Relaxed structures: F-43m InP(100) on P4/nmm BiOF(001)

4 cells of InP(100) on 5 of BiOF(001), with [01-1] along [120]; the film is strained by +0.2% and +0.2% in the plane and −0.2% along its normal. The learned potential PET-MAD placed the film on the substrate, for up to three pairs of terminations. DFT then relaxed up to 6 Å on each side of the interface, with the rest of the substrate held and the rest of the film rigid, and the same atoms of each slab alone.

The interface (30 Bi, 30 F, 32 In, 30 O and 32 P atoms), relaxed in r2SCAN+rVV10:
154
Lattice="3.7289 7.4578 0 -7.4578 3.7289 0 0 0 53.76" pbc="T T F"
F -5.457 3.902 6.782
F -1.728 3.902 6.782
F -5.457 7.631 6.782
F -1.728 7.631 6.782
F 2.001 7.631 6.782
Bi -0.102 1.746 7.606
Bi -3.831 5.475 7.606
Bi -0.102 5.475 7.606
Bi -3.831 9.204 7.606
Bi -0.102 9.204 7.606
O -1.885 1.847 8.915
O -3.744 3.707 8.914
O -0.016 3.707 8.914
O -5.613 5.576 8.915
O -1.885 5.576 8.915
O 1.844 5.576 8.915
O -3.744 7.436 8.914
O -0.016 7.436 8.914
O 3.713 7.435 8.914
O -1.885 9.305 8.915
Bi -5.639 3.669 10.202
Bi -1.91 3.669 10.202
Bi 1.819 3.669 10.202
Bi -1.91 7.398 10.202
Bi 1.819 7.398 10.202
F -3.68 1.938 11.076
F 0.049 1.938 11.076
F -3.68 5.666 11.076
F 0.049 5.666 11.076
F -3.68 9.395 11.076
F -5.593 3.729 12.956
F -1.864 3.729 12.956
F 1.864 3.729 12.956
F -1.864 7.458 12.956
F 1.864 7.458 12.956
Bi -3.729 1.864 13.806
Bi 0 1.864 13.806
Bi -3.729 5.593 13.806
Bi 0 5.593 13.806
Bi -3.729 9.322 13.806
O 0 0 15.103
O -1.864 1.864 15.103
O -3.729 3.729 15.103
O 0 3.729 15.103
O -5.593 5.593 15.103
O -1.864 5.593 15.103
O 1.864 5.593 15.103
O -3.729 7.458 15.103
O 0 7.458 15.103
O -1.864 9.322 15.103
Bi -5.593 3.729 16.4
Bi -1.864 3.729 16.4
Bi 1.864 3.729 16.4
Bi -1.864 7.458 16.4
Bi 1.864 7.458 16.4
F -3.729 1.864 17.25
F 0 1.864 17.25
F -3.729 5.593 17.25
F 0 5.593 17.25
F -3.729 9.322 17.25
F -1.902 3.735 19.146
F -5.457 7.317 19.126
F -2.052 7.447 19.116
F 1.964 7.632 19.098
F -5.591 3.796 19.169
Bi -0.026 1.837 19.993
Bi -3.682 1.95 20.018
Bi -3.809 5.609 20.02
Bi -0.069 5.585 19.957
Bi -3.672 9.293 19.969
O 1.84 5.558 21.137
O -0.018 7.486 21.143
O -1.885 5.617 21.242
O -1.855 1.902 21.292
O 0.003 3.732 21.266
O -3.731 7.467 21.325
O 3.724 7.452 21.268
O -1.853 9.355 21.312
O -3.746 3.751 21.432
O -5.618 5.597 21.431
Bi 1.84 3.866 22.537
Bi -1.799 7.419 22.54
Bi -5.703 3.72 22.64
Bi -1.846 3.759 22.612
Bi 1.842 7.373 22.562
F -0.02 5.639 23.129
F -4.038 9.402 23.249
F -0.26 1.386 23.61
F -3.309 5.88 23.555
F -3.161 1.926 23.703
In -1.746 1.505 25.543
In -3.625 6.729 25.721
P 1.047 6.741 25.944
P -2.515 8.886 25.944
P -0.717 3.633 26.069
P -4.844 4.693 26.123
In 2.973 6.001 27.494
In -0.751 7.801 27.514
In 0.964 2.322 27.609
In -2.737 4.117 27.625
P 2.002 4.168 29.037
P 0.092 0.399 29.052
P -3.635 2.219 29.057
P -1.762 6.007 29.051
In -1.758 1.336 30.519
In -5.487 3.201 30.519
In 0.107 5.065 30.519
In -3.622 6.93 30.519
P -0.825 3.201 31.988
P -4.554 5.065 31.988
P 1.039 6.93 31.988
P -2.69 8.794 31.988
In 1.039 2.269 33.456
In -2.69 4.133 33.456
In 2.903 5.997 33.456
In -0.825 7.862 33.456
P 0.107 0.404 34.925
P -3.622 2.269 34.925
P 1.971 4.133 34.925
P -1.758 5.997 34.925
In -1.758 1.336 36.393
In -5.487 3.201 36.393
In 0.107 5.065 36.393
In -3.622 6.93 36.393
P -0.825 3.201 37.861
P -4.554 5.065 37.861
P 1.039 6.93 37.861
P -2.69 8.794 37.861
In 1.039 2.269 39.33
In -2.69 4.133 39.33
In 2.903 5.997 39.33
In -0.825 7.862 39.33
P 0.107 0.404 40.798
P -3.622 2.269 40.798
P 1.971 4.133 40.798
P -1.758 5.997 40.798
In -1.758 1.336 42.267
In -5.487 3.201 42.267
In 0.107 5.065 42.267
In -3.622 6.93 42.267
P -0.819 3.208 43.728
P -4.555 5.057 43.728
P 1.038 6.922 43.728
P -2.683 8.801 43.728
In 1.044 2.271 45.212
In -2.687 4.133 45.21
In 2.906 5.998 45.21
In -0.821 7.865 45.212
P -0.15 0.534 46.758
P -3.344 2.135 46.761
P -2.014 6.128 46.758
P -5.209 7.729 46.761
In -5.481 3.189 46.969
In 0.113 5.053 46.969

The strained slab of F-43m InP(100) alone (32 In and 32 P atoms), relaxed in r2SCAN+rVV10:
64
Lattice="3.7289 7.4578 0 -7.4578 3.7289 0 0 0 34.56" pbc="T T F"
In -1.769 1.352 6.639
In -3.634 6.946 6.637
P -0.702 3.486 6.889
P -4.701 4.812 6.886
P 0.892 6.677 6.888
P -2.567 9.08 6.887
In 1.028 2.284 8.45
In -2.703 4.149 8.449
In 2.892 6.013 8.45
In -0.838 7.879 8.45
P 0.091 0.421 9.938
P -3.63 2.283 9.938
P 1.963 4.147 9.938
P -1.773 6.015 9.937
In -1.769 1.353 11.407
In -5.498 3.217 11.407
In 0.095 5.081 11.407
In -3.633 6.946 11.407
P -0.837 3.217 12.876
P -4.566 5.081 12.876
P 1.028 6.946 12.876
P -2.701 8.81 12.876
In 1.028 2.285 14.344
In -2.701 4.149 14.344
In 2.892 6.014 14.344
In -0.837 7.878 14.344
P 0.095 0.42 15.812
P -3.634 2.285 15.812
P 1.96 4.149 15.812
P -1.769 6.014 15.812
In -1.769 1.353 17.281
In -5.498 3.217 17.281
In 0.095 5.081 17.281
In -3.633 6.946 17.281
P -0.837 3.217 18.749
P -4.566 5.081 18.749
P 1.028 6.946 18.749
P -2.701 8.81 18.749
In 1.028 2.285 20.218
In -2.701 4.149 20.218
In 2.892 6.014 20.218
In -0.837 7.878 20.218
P 0.095 0.42 21.686
P -3.634 2.285 21.686
P 1.96 4.149 21.686
P -1.769 6.014 21.686
In -1.769 1.353 23.155
In -5.498 3.217 23.155
In 0.095 5.081 23.155
In -3.633 6.946 23.155
P -0.83 3.224 24.616
P -4.566 5.073 24.616
P 1.027 6.938 24.616
P -2.694 8.817 24.616
In 1.032 2.287 26.1
In -2.699 4.149 26.098
In 2.895 6.014 26.098
In -0.832 7.881 26.1
P -0.161 0.55 27.646
P -3.355 2.152 27.649
P -2.025 6.144 27.646
P -5.22 7.745 27.649
In -5.492 3.205 27.857
In 0.101 5.069 27.857

The interface (30 Bi, 30 F, 32 In, 30 O and 32 P atoms), relaxed in r2SCAN+rVV10:
154
Lattice="3.7289 7.4578 0 -7.4578 3.7289 0 0 0 56" pbc="T T F"
F -5.457 3.902 7.231
F -1.728 3.902 7.231
F -5.457 7.631 7.231
F -1.728 7.631 7.231
F 2.001 7.631 7.231
Bi -0.102 1.746 8.054
Bi -3.831 5.475 8.054
Bi -0.102 5.475 8.054
Bi -3.831 9.204 8.054
Bi -0.102 9.204 8.054
O -1.885 1.847 9.363
O -3.744 3.707 9.362
O -0.016 3.707 9.362
O -5.613 5.576 9.363
O -1.885 5.576 9.363
O 1.844 5.576 9.363
O -3.744 7.436 9.362
O -0.016 7.436 9.362
O 3.713 7.435 9.362
O -1.885 9.305 9.363
Bi -5.639 3.669 10.65
Bi -1.91 3.669 10.65
Bi 1.819 3.669 10.65
Bi -1.91 7.398 10.65
Bi 1.819 7.398 10.65
F -3.68 1.938 11.524
F 0.049 1.938 11.524
F -3.68 5.666 11.524
F 0.049 5.666 11.524
F -3.68 9.395 11.524
F -5.593 3.729 13.404
F -1.864 3.729 13.404
F 1.864 3.729 13.404
F -1.864 7.458 13.404
F 1.864 7.458 13.404
Bi -3.729 1.864 14.254
Bi 0 1.864 14.254
Bi -3.729 5.593 14.254
Bi 0 5.593 14.254
Bi -3.729 9.322 14.254
O 0 0 15.551
O -1.864 1.864 15.551
O -3.729 3.729 15.551
O 0 3.729 15.551
O -5.593 5.593 15.551
O -1.864 5.593 15.551
O 1.864 5.593 15.551
O -3.729 7.458 15.551
O 0 7.458 15.551
O -1.864 9.322 15.551
Bi -5.593 3.729 16.848
Bi -1.864 3.729 16.848
Bi 1.864 3.729 16.848
Bi -1.864 7.458 16.848
Bi 1.864 7.458 16.848
F -3.729 1.864 17.698
F 0 1.864 17.698
F -3.729 5.593 17.698
F 0 5.593 17.698
F -3.729 9.322 17.698
F -5.338 7.495 19.531
F -5.369 3.656 19.621
F -2.133 3.682 19.582
F -1.922 7.647 19.597
F 1.795 7.618 19.58
Bi -0.074 1.852 20.423
Bi -3.752 9.241 20.377
Bi -3.741 1.91 20.462
Bi -3.753 5.52 20.497
Bi -0.129 5.664 20.461
O -0.103 3.748 21.496
O 1.802 5.618 21.624
O -5.626 5.541 21.736
O 3.708 7.461 21.683
O -1.853 1.858 21.81
O -1.919 5.699 21.802
O -3.78 7.49 21.759
O -0.024 7.457 21.835
O -1.874 9.347 21.782
O -3.723 3.739 21.935
Bi 1.776 3.776 22.916
Bi 1.846 7.387 23.035
Bi -5.784 3.684 23.064
Bi -1.939 7.525 23.08
Bi -1.908 3.571 23.212
F -3.689 9.514 23.777
F -0.2 1.753 24.131
F 0.664 5.534 24.343
P -3.281 1.833 24.872
F -4.973 5.588 25.114
P -4.272 7.12 25.312
F -6.618 3.681 25.975
In -1.014 1.196 26.274
In 1.182 4.743 26.422
In -2.037 6.151 26.375
In -4.722 2.857 26.714
P 0.011 2.929 27.82
P 1.921 6.712 27.819
P -3.693 4.784 27.931
P -1.922 8.318 27.911
In -5.595 5.669 29.342
In 0.005 7.54 29.349
In -3.726 9.386 29.338
In -1.874 3.791 29.367
P -2.788 1.93 30.825
P -6.516 3.795 30.825
P -0.923 5.659 30.825
P -4.652 7.524 30.825
In -0.923 0.998 32.294
In -4.652 2.863 32.294
In 0.941 4.727 32.294
In -2.788 6.591 32.294
P 0.009 2.863 33.762
P -3.72 4.727 33.762
P 1.874 6.591 33.762
P -1.855 8.456 33.762
In -1.855 3.795 35.231
In -5.584 5.659 35.231
In 0.009 7.524 35.231
In -3.72 9.388 35.231
P -2.788 1.93 36.699
P -6.516 3.795 36.699
P -0.923 5.659 36.699
P -4.652 7.524 36.699
In -0.923 0.998 38.168
In -4.652 2.863 38.168
In 0.941 4.727 38.168
In -2.788 6.591 38.168
P 0.009 2.863 39.636
P -3.72 4.727 39.636
P 1.874 6.591 39.636
P -1.855 8.456 39.636
In -1.855 3.795 41.105
In -5.584 5.659 41.105
In 0.009 7.524 41.105
In -3.72 9.388 41.105
P -2.788 1.93 42.573
P -6.516 3.795 42.573
P -0.923 5.659 42.573
P -4.652 7.524 42.573
In -0.943 1.012 44.041
In -4.63 2.855 44.036
In 0.963 4.719 44.036
In -2.807 6.606 44.041
P 0.012 2.869 45.531
P -3.713 4.724 45.53
P 1.88 6.588 45.53
P -1.852 8.463 45.531
In -1.632 4.229 46.938
In -5.788 5.237 46.924
In -0.195 7.102 46.924
In -3.497 9.823 46.938
P -6.552 3.833 48.755
P -0.958 5.697 48.755

The strained slab of F-43m InP(100) alone (32 In and 32 P atoms), relaxed in r2SCAN+rVV10:
64
Lattice="3.7289 7.4578 0 -7.4578 3.7289 0 0 0 38.4" pbc="T T F"
P -4.711 7.461 7.125
P -2.973 1.616 7.164
In -1.365 1.242 8.941
In -4.23 2.684 8.942
In 1.375 4.563 8.941
In -3.218 6.867 8.94
P -0.014 2.901 10.35
P -3.712 4.758 10.351
P 1.879 6.616 10.38
P -1.875 8.498 10.379
In -5.614 5.65 11.837
In -0.019 7.515 11.847
In -1.869 3.816 11.859
In -3.733 9.408 11.869
P -2.806 1.936 13.327
P -6.535 3.801 13.327
P -0.942 5.665 13.327
P -4.67 7.53 13.327
In -0.942 1.004 14.795
In -4.67 2.869 14.795
In 0.923 4.733 14.795
In -2.806 6.597 14.795
P -0.009 2.869 16.264
P -3.738 4.733 16.264
P 1.855 6.597 16.264
P -1.874 8.462 16.264
In -1.874 3.801 17.732
In -5.603 5.665 17.732
In -0.009 7.53 17.732
In -3.738 9.394 17.732
P -2.806 1.936 19.201
P -6.535 3.801 19.201
P -0.942 5.665 19.201
P -4.67 7.53 19.201
In -0.942 1.004 20.669
In -4.67 2.869 20.669
In 0.923 4.733 20.669
In -2.806 6.597 20.669
P -0.009 2.869 22.137
P -3.738 4.733 22.137
P 1.855 6.597 22.137
P -1.874 8.462 22.137
In -1.874 3.801 23.606
In -5.603 5.665 23.606
In -0.009 7.53 23.606
In -3.738 9.394 23.606
P -2.806 1.936 25.074
P -6.535 3.801 25.074
P -0.942 5.665 25.074
P -4.67 7.53 25.074
In -0.961 1.018 26.543
In -4.648 2.861 26.537
In 0.945 4.725 26.537
In -2.826 6.612 26.543
P -0.006 2.875 28.033
P -3.731 4.73 28.032
P 1.862 6.594 28.032
P -1.871 8.468 28.033
In -1.651 4.235 29.439
In -5.807 5.243 29.425
In -0.213 7.107 29.425
In -3.515 9.829 29.439
P -6.57 3.838 31.256
P -0.977 5.703 31.256
